Relaxed structures from a DFT study of an interstitial O2 molecule in amorphous In-Ga-Zn oxide (In:Ga:Zn = 4:2:3)

They can include metastable forms and reference structures, such as a clean host or a free molecule. Learned potentials proposed many of the starting structures, and made any amorphous part.

A periodic cell (Ga16In32O98Zn24, charge -2), relaxed in HSE06:
170
Lattice="12.9333 0 0 0 12.9333 0 0 0 12.9333" pbc="T T T"
In 5.147 7.744 0.009
Zn 3.606 1.945 0.138
Zn 2.871 4.799 0.229
O 2.018 0.766 0.545
Zn 9.907 1.186 0.534
Ga 11.296 8.24 0.483
O 0.179 8.637 0.653
Zn 8.86 10.66 0.656
O 5.134 0.873 0.755
O 1.331 5.792 0.775
Ga 6.858 1.461 0.889
In 11.637 11.478 1.032
O 6.922 3.243 1.112
O 8.827 5.644 1.292
Zn 5.413 4.391 1.416
Zn 1.781 7.577 1.403
O 9.715 12.327 1.351
O 3.651 3.49 1.506
O 6.488 8.256 1.459
In 3.42 10.224 1.492
O 0.212 2.62 1.556
O 3.631 8.138 1.639
O 11.712 4.993 1.83
O 9.836 2.6 1.938
O 10.512 7.746 2.063
Zn 1.03 0.9 2.244
Ga 11.558 3.159 2.196
Zn 7.497 6.847 2.262
Zn 5.231 12.776 2.349
Ga 10.306 5.995 2.421
O 5.186 10.843 2.394
O 7.166 0.54 2.495
Zn 0.548 5.402 2.547
O 8.207 10.431 2.456
O 12.571 12.607 2.479
In 8.176 3.898 2.624
O 6.512 5.3 2.821
Ga 6.615 9.492 2.801
O 11.367 10.218 2.791
Zn 0.171 9.113 2.92
O 1.943 10.16 2.948
Ga 8.413 12.228 3.023
O 0.918 7.244 3.205
In 3.075 3.378 3.492
Zn 4.039 7.995 3.729
O 7.933 8.085 3.719
In 9.806 9.022 3.669
O 1.921 1.659 3.781
O 11.665 2.673 3.944
O 9.594 5.228 3.927
O 1.335 4.421 4.026
O 3.758 6.046 4.026
O 5.005 3.266 4.065
O 9.82 12.767 4.102
O 4.77 0.253 4.206
O 7.959 2.677 4.29
In 11.962 11.762 4.287
Zn 6.199 1.709 4.363
O 5.586 9.16 4.376
In 9.87 1.879 4.459
Zn 0.431 2.706 4.723
In 5.503 5.124 4.665
O 7.425 11.757 4.691
O 10.916 7.502 4.847
O 12.805 9.759 4.849
In 1.894 6.381 4.994
In 5.469 11.27 5.025
In 1.879 10.223 5.092
O 0.991 12.274 5.244
In 2.848 0.448 5.268
O 2.908 8.343 5.343
Zn 6.958 7.989 5.439
Ga 10.265 5.911 5.559
O 9.605 9.829 5.556
O 3.508 11.37 5.715
O 6.602 6.168 5.917
Ga 12.088 8.462 5.911
In 9.145 11.818 6.035
O 3.21 2.297 6.126
O 11.276 12.309 6.192
O 6.173 1.926 6.332
O 0.506 7.286 6.285
O 9.884 2.436 6.407
O 11.56 4.895 6.377
O 0.13 1.997 6.561
Zn 8.007 2.582 6.786
O 1.983 4.994 6.762
O 8.283 0.478 7.129
O 9.362 6.594 7.083
In 0.119 12.825 7.137
Ga 4.689 2.622 7.173
Zn 1.661 3.04 7.195
O 7.166 8.718 7.214
O 4.74 4.467 7.332
Zn 2.848 8.425 7.311
O 5.62 11.47 7.274
O 1.619 10.038 7.36
Zn 6.414 0.282 7.488
In 11.447 3.055 7.532
In 9.382 8.846 7.469
O 11.532 9.061 7.539
In 0.103 5.806 7.631
O 2.233 0.185 7.686
Zn 6.523 5.426 7.69
O 8.652 10.857 7.939
In 3.275 11.322 7.897
O 7.575 3.881 8.148
Ga 6.04 9.847 8.086
Ga 3.272 5.189 8.171
O 2.459 6.933 8.415
O 4.182 9.486 8.413
Zn 9.517 0.627 8.557
O 4.947 1.307 8.562
O 0.154 3.958 8.632
Ga 9.911 5.765 8.667
O 2.693 3.124 8.847
In 0.097 9.803 8.808
O 11.566 6.489 8.931
O 10.141 3.939 8.977
O 9.318 11.528 9.023
O 12.695 11.842 8.952
O 11.156 1.443 9.218
O 5.899 6.45 9.201
In 2.844 1.139 9.47
O 9.22 8.56 9.57
O 8.138 1.561 9.864
Ga 8.079 3.563 9.892
O 6.401 9.582 9.859
O 8.66 5.926 10.016
In 7.38 7.68 9.952
O 3.313 5.314 10.094
O 3.099 11.705 10.052
In 1.418 4.18 10.301
Ga 2.364 7.148 10.282
O 1.617 9.011 10.259
In 5.839 1.493 10.473
Zn 11.954 7.359 10.528
O 11.914 9.313 10.573
In 11.996 12.905 10.615
O 1.031 0.966 10.747
In 10.891 3.01 10.727
O 6.315 3.528 10.705
In 3.619 9.774 10.734
In 9.918 10.156 10.713
O 0.809 6.295 10.834
O 6.655 12.447 10.791
In 5.316 5.366 10.875
Ga 8.407 0.108 11.078
O 3.946 1.196 11.235
O 10.06 12.245 11.228
O 3.799 7.759 11.293
Ga 6.484 10.685 11.337
O 9.115 3.762 11.507
O 12.546 3.916 11.56
O 6.932 6.802 11.869
Zn 0.566 9.708 11.919
O 8.138 10.299 11.917
In 2.064 12.383 11.881
O 2.253 3.358 12.026
In 8.865 5.741 12.119
O 11.433 1.489 12.182
O 12.882 11.653 12.211
O 11.028 6.764 12.267
O 5.107 9.954 12.286
In 0.555 2.196 12.523
Zn 12.717 5.594 12.542
O 8.148 1.024 12.635
O 2.463 10.482 12.614
O 4.676 5.583 12.895
O 10.573 9.842 12.924
